Relaxed surfaces of Hf2Ti3C4 (C2/m)

Miller indices refer to the conventional cell with roughly a = 10.3 Å, b = 3.2 Å, c = 7.7 Å, beta = 118.1°. A slab's termination, or an adsorbate's site, needn't be the most stable one. Unless it was free, the lattice is the bulk crystal's, which may come from another functional.

A (31-2) slab with C2Hf2Ti3 beyond the crystal's formula (C38Hf20Ti30), relaxed in r2SCAN:
88
Lattice="7.1354 0 0 0.1102 13.9891 0 0 0 23.9549" pbc="T T F"
C 2.114 0.742 7.467
C 0.719 4.893 7.532
Hf 2.819 5.701 7.471
C 5.068 6.305 7.528
C 2.157 7.747 7.489
C 6.513 9.163 7.54
Hf 2.923 12.636 7.485
C 5.134 13.289 7.486
Hf 4.292 1.331 7.57
Hf 4.412 8.386 7.587
C 0.79 11.9 7.565
Ti 1.338 2.86 7.721
Ti 5.847 4.439 7.685
Ti 7.182 7.058 7.725
Ti 1.305 9.791 7.681
Ti 5.927 11.273 7.718
Ti 0.148 13.876 7.704
Hf 2.103 0.762 9.728
C 4.326 1.421 9.729
C 1.413 2.882 9.73
C 5.77 4.276 9.736
Hf 2.168 7.768 9.726
C 1.471 9.872 9.747
C 7.108 0.041 9.766
Hf 3.663 3.511 9.795
Ti 0.618 4.929 9.794
Ti 5.169 6.404 9.826
C 7.169 7.038 9.792
C 4.374 8.414 9.767
Ti 6.487 9.127 9.821
Hf 3.706 10.5 9.801
C 5.827 11.275 9.766
Ti 0.676 11.903 9.808
Ti 5.226 13.382 9.797
Ti 6.428 2.127 9.871
Hf 1.409 2.905 11.927
Hf 1.46 9.895 11.932
Ti 6.998 0.029 11.966
Ti 4.423 1.508 11.98
C 6.411 2.154 11.978
C 3.624 3.55 11.998
Ti 5.743 4.271 11.977
C 0.727 4.992 11.957
Hf 2.942 5.638 12.028
C 5.076 6.388 11.976
Ti 7.064 7.034 11.975
Ti 4.489 8.513 11.989
C 6.467 9.148 11.999
C 3.675 10.544 11.997
Ti 5.798 11.266 11.977
C 0.787 11.987 11.958
Hf 3.002 12.637 12.023
C 5.13 13.383 11.956
Ti 6.317 2.138 14.129
Ti 5.058 6.415 14.084
Ti 3.785 10.628 14.147
Ti 5.11 13.404 14.134
C 7.113 0.128 14.188
Hf 2.184 0.774 14.229
C 4.318 1.504 14.163
Ti 3.733 3.613 14.161
C 5.717 4.266 14.219
Hf 0.689 5.032 14.16
C 2.938 5.66 14.225
C 7.161 7.121 14.226
Hf 2.248 7.781 14.227
C 4.378 8.502 14.189
Ti 6.371 9.149 14.158
C 5.77 11.257 14.189
Hf 0.756 12.031 14.154
C 2.991 12.659 14.208
Ti 4.305 1.484 16.23
Ti 3.013 5.682 16.234
Ti 5.67 11.259 16.237
Ti 5.639 4.104 16.269
Ti 4.313 8.655 16.251
Ti 3.157 12.741 16.274
Hf 7.074 0.156 16.368
C 6.418 2.238 16.427
C 3.633 3.65 16.423
Hf 0.059 7.211 16.385
C 3.672 10.632 16.39
C 5.084 13.369 16.415
C 2.195 0.795 16.466
Hf 1.533 2.841 16.484
C 2.237 7.801 16.488
C 6.463 9.242 16.469
Hf 1.539 9.895 16.47

A (31-2) slab with C2Hf2Ti3 beyond the crystal's formula (C18Hf10Ti15), relaxed in r2SCAN:
43
Lattice="6.9948 0 0 -0.0562 7.1352 0 0 0 23.9549" pbc="T T F"
C 2.091 0.683 7.537
C 6.211 2.104 7.461
Hf 1.304 2.805 7.525
C 0.641 5.035 7.505
Hf 5.604 4.27 7.577
Ti 0.073 0.052 7.72
Ti 4.136 1.325 7.727
Ti 2.533 5.801 7.696
C 4.099 1.392 9.744
Hf 6.215 2.099 9.741
C 5.538 4.315 9.743
C 2.68 5.738 9.744
Ti 2.075 0.579 9.801
Hf 3.457 3.635 9.801
Ti 0.547 5.121 9.81
C 6.886 7.109 9.782
Ti 4.816 6.415 9.88
Hf 4.081 1.388 11.937
C 1.999 0.69 11.954
Hf 1.332 2.896 12.018
C 3.414 3.594 12.001
Ti 5.443 4.411 11.984
C 0.569 5.026 11.967
Ti 2.679 5.71 11.977
C 4.788 6.393 11.988
Ti 6.909 7.008 11.971
Ti 0.541 5.004 14.075
Ti 4.81 6.298 14.145
Hf 1.956 0.649 14.154
Hf 6.193 2.185 14.214
C 1.314 2.892 14.211
Ti 3.339 3.705 14.153
C 5.465 4.31 14.173
C 2.678 5.681 14.211
C 6.814 7.104 14.212
Ti 1.278 2.959 16.228
Ti 5.34 4.232 16.235
Ti 2.824 5.618 16.259
Hf 6.804 0.014 16.378
Hf 4.109 1.478 16.43
C 3.322 3.601 16.418
C 4.716 6.384 16.45
C 6.197 2.18 16.494

A (31-2) slab with C2Hf2Ti6 beyond the crystal's formula (C42Hf22Ti36), relaxed in r2SCAN:
100
Lattice="9.9526 0 0 0.1996 10.0293 0 0 0 26.1657" pbc="T T F"
C 7.945 1.087 7.545
C 3.073 6.067 7.533
Hf 7.979 6.06 7.547
C 6.015 7.028 7.506
C 9.149 8.068 7.504
C 6.996 4 7.551
Hf 2.225 4.085 7.6
Hf 7.174 9.053 7.608
Ti 6.106 2.136 7.697
Ti 8.814 2.969 7.715
Ti 4.066 7.85 7.663
Ti 9.966 10.007 7.699
Ti 5.106 5.134 7.752
Ti 1.088 7.071 7.779
Hf 0.976 2.003 9.649
C 9.916 0.001 9.735
C 5.933 2.1 9.722
C 8.94 3.035 9.743
C 2.106 4.008 9.724
C 4.016 8.094 9.7
Hf 4.969 0.069 9.762
Ti 7.94 1.029 9.814
Ti 6.935 3.95 9.804
Hf 0.138 5.019 9.796
C 5.051 5.051 9.819
Ti 3.08 6.046 9.823
C 1.08 7.075 9.781
Hf 6.031 7.079 9.778
Ti 9.104 8.172 9.829
Ti 2.026 8.917 9.838
C 7.132 9.077 9.779
Ti 4.078 3.203 9.888
Hf 8.928 3.034 11.918
Hf 4.037 8.07 11.921
C 2.067 9.079 11.939
C 4.937 0.066 11.974
C 7.904 1.022 11.983
Hf 3.003 1.086 12.033
Ti 5.965 2.05 11.987
C 4 3.11 11.973
C 6.97 4.062 11.964
Ti 2.092 4.192 12.004
Ti 4.951 4.97 11.985
C 10.031 5.063 12.009
C 3.037 6.04 11.999
Hf 8.1 6.08 12.045
Ti 1.084 7.056 11.995
C 9.065 8.115 11.963
Ti 7.154 9.209 11.987
Ti 10.007 9.965 11.962
Hf 6.922 4.065 14.133
Hf 2.025 9.1 14.121
C 9.847 0.087 14.156
Ti 4.974 0.18 14.181
Ti 7.833 0.958 14.162
C 2.955 1.089 14.202
C 5.926 2.041 14.193
Hf 0.997 2.117 14.247
Ti 3.96 3.101 14.179
C 2.022 4.128 14.183
C 4.988 5.084 14.191
Ti 0.118 5.215 14.204
Ti 2.971 5.971 14.179
C 8.058 6.101 14.227
C 1.06 7.065 14.203
Hf 6.088 7.11 14.244
Ti 9.041 8.124 14.171
C 7.088 9.14 14.167
C 4.874 0.1 16.347
Ti 5.847 1.947 16.278
Ti 8.098 6.263 16.327
Ti 1.021 7.008 16.336
Ti 7.045 9.133 16.343
Hf 9.787 0.132 16.37
C 7.819 1.143 16.442
Ti 2.99 1.2 16.362
C 0.985 2.115 16.423
C 3.992 3.051 16.443
Ti 1.985 4.122 16.351
Hf 4.956 5.082 16.404
C 9.962 5.149 16.431
C 2.993 6.103 16.386
Hf 4.094 8.101 16.387
C 9.044 8.105 16.385
Hf 8.949 3.148 16.516
C 6.109 7.086 16.465
Ti 4.819 0.017 18.413
Ti 9.037 8.109 18.387
Ti 1.111 2.181 18.451
Ti 3.819 3.014 18.469
Ti 0.159 5.172 18.467
Ti 6.059 7.33 18.502
C 2.929 1.15 18.615
Hf 7.7 1.066 18.565
C 1.98 4.064 18.621
Hf 2.951 6.126 18.557
Hf 2.146 9.12 18.619
C 7.052 9.113 18.633
C 0.976 7.112 18.662
C 4.11 8.152 18.66

A (31-2) slab with C2Hf4Ti6 beyond the crystal's formula (C34Hf20Ti30), relaxed in r2SCAN:
84
Lattice="7.1354 0 0 0.1102 13.9891 0 0 0 23.9549" pbc="T T F"
C 2.062 0.732 7.441
C 0.68 4.911 7.49
Hf 2.722 5.644 7.51
C 2.163 7.723 7.486
C 6.515 9.136 7.531
C 0.77 11.902 7.514
Hf 4.197 1.404 7.575
Hf 4.385 8.393 7.617
Hf 2.829 12.617 7.55
Ti 1.323 2.837 7.721
Ti 5.852 4.369 7.715
Ti 0.129 7.086 7.734
Ti 1.345 9.78 7.698
Ti 5.962 11.141 7.693
Ti 0.225 13.929 7.707
Hf 2.113 0.759 9.745
C 4.33 1.412 9.728
C 1.398 2.891 9.738
C 5.755 4.3 9.736
C 5.809 11.283 9.734
C 7.099 0.047 9.763
Hf 3.644 3.519 9.767
Ti 0.61 4.932 9.805
C 7.177 7.041 9.809
Hf 2.185 7.749 9.759
C 4.386 8.39 9.779
Ti 6.499 9.115 9.833
C 1.474 9.872 9.754
Hf 3.705 10.494 9.787
Ti 0.663 11.907 9.795
Ti 5.216 13.412 9.848
Ti 6.422 2.138 9.854
Ti 5.181 6.413 9.897
Hf 1.413 2.904 11.907
Hf 1.466 9.899 11.926
C 0.781 11.983 11.948
C 5.128 13.376 11.947
Ti 7.005 0.024 11.959
Ti 4.408 1.519 11.964
C 6.405 2.159 11.971
C 3.628 3.561 11.995
Ti 5.743 4.271 11.977
C 0.724 4.981 11.96
Hf 2.938 5.638 12.048
C 5.082 6.384 11.984
Ti 7.078 7.024 11.991
Ti 4.482 8.518 11.996
C 6.469 9.156 12.007
C 3.68 10.549 12.007
Ti 5.798 11.266 11.977
Hf 2.995 12.632 12.029
C 4.31 1.501 14.145
Ti 6.305 2.129 14.058
Ti 5.065 6.404 14.101
Ti 6.381 9.12 14.107
Ti 5.098 13.416 14.122
C 7.101 0.153 14.176
Hf 2.166 0.793 14.196
Ti 3.741 3.61 14.15
C 5.732 4.243 14.219
Hf 0.707 5.023 14.188
C 2.954 5.651 14.216
C 7.156 7.13 14.226
Hf 2.238 7.783 14.21
C 4.388 8.495 14.192
Ti 3.799 10.625 14.16
C 5.788 11.248 14.22
Hf 0.757 12.037 14.168
C 2.987 12.659 14.201
Ti 4.222 1.457 16.221
Ti 5.635 4.174 16.239
Ti 3.028 5.705 16.234
Ti 4.236 8.602 16.248
Hf 7.102 0.149 16.338
Ti 5.635 11.391 16.262
Ti 3.116 12.751 16.257
Hf 1.63 2.899 16.445
Hf 0.154 7.138 16.38
Hf 1.632 9.914 16.405
C 3.691 10.629 16.441
C 5.082 13.395 16.424
C 2.188 0.819 16.469
C 3.672 3.631 16.465
C 2.289 7.811 16.514

A (31-2) slab with Hf2Ti6 beyond the crystal's formula (C40Hf22Ti36), relaxed in r2SCAN:
98
Lattice="9.9526 0 0 0.1996 10.0293 0 0 0 26.1657" pbc="T T F"
C 7.945 1.077 7.537
C 6.972 3.998 7.534
C 3.08 6.066 7.544
C 6.035 7.017 7.49
Hf 2.206 4.081 7.614
Hf 7.924 5.957 7.558
Hf 7.159 9.064 7.625
Ti 9.811 0.136 7.716
Ti 6.098 2.121 7.7
Ti 8.811 2.961 7.719
Ti 1.199 6.999 7.748
Ti 4.108 7.865 7.669
Ti 5.087 5.123 7.757
C 9.919 0.011 9.736
Hf 4.978 0.063 9.75
Hf 0.968 2.019 9.677
C 5.929 2.094 9.727
C 8.93 3.048 9.748
C 2.102 4.015 9.733
C 1.072 7.085 9.743
C 4.025 8.091 9.704
Ti 7.937 1.035 9.826
Ti 6.93 3.943 9.805
Hf 0.12 5.037 9.789
C 5.04 5.046 9.826
Ti 3.089 6.048 9.83
Hf 6.052 7.07 9.775
Ti 2.032 8.921 9.825
C 7.148 9.071 9.784
Ti 4.071 3.205 9.891
Ti 9.109 8.191 9.873
Hf 8.927 3.036 11.92
Hf 4.04 8.071 11.913
C 2.068 9.076 11.936
C 4.939 0.066 11.98
C 7.902 1.025 11.988
Hf 3.009 1.082 12.028
Ti 5.967 2.05 11.986
C 3.999 3.109 11.973
C 6.966 4.061 11.968
Ti 2.083 4.195 12
Ti 4.949 4.969 11.989
C 10.029 5.07 12.009
C 3.033 6.042 11.997
Ti 1.088 7.058 11.995
C 9.068 8.111 11.959
Ti 7.147 9.213 11.987
Ti 10.01 9.973 11.963
Hf 8.097 6.075 12.052
Hf 6.916 4.068 14.137
Hf 2.028 9.105 14.113
C 9.848 0.081 14.157
Ti 4.976 0.181 14.177
Ti 7.842 0.955 14.165
C 2.959 1.09 14.197
C 5.926 2.041 14.193
Hf 0.998 2.114 14.246
Ti 3.958 3.101 14.18
C 2.023 4.125 14.178
C 4.986 5.085 14.185
Ti 0.115 5.207 14.202
Ti 2.978 5.967 14.179
C 8.057 6.103 14.23
C 1.057 7.069 14.207
Ti 9.037 8.121 14.171
C 7.092 9.138 14.168
Hf 6.085 7.109 14.253
C 4.885 0.104 16.339
Ti 5.854 1.945 16.275
Ti 1.988 4.115 16.339
Ti 8.093 6.259 16.341
Ti 1.016 6.989 16.293
Ti 7.035 9.131 16.336
Hf 9.805 0.114 16.376
C 7.823 1.136 16.433
Ti 2.995 1.207 16.361
C 0.995 2.103 16.417
C 3.996 3.056 16.439
Hf 4.948 5.087 16.416
C 9.958 5.14 16.43
C 2.977 6.109 16.382
Hf 4.073 8.11 16.391
C 9.053 8.095 16.422
Hf 8.957 3.131 16.489
C 6.1 7.088 16.461
Ti 4.838 0.027 18.409
Ti 1.115 2.189 18.447
Ti 0.115 5.015 18.449
Ti 8.925 8.181 18.418
Ti 3.828 3.03 18.466
Hf 2.966 6.116 18.54
Ti 6.016 7.314 18.497
Hf 7.719 1.069 18.551
C 2.953 1.153 18.631
C 1.98 4.073 18.629
C 7.045 9.114 18.622
Hf 2.201 9.223 18.608
C 4.09 8.163 18.676
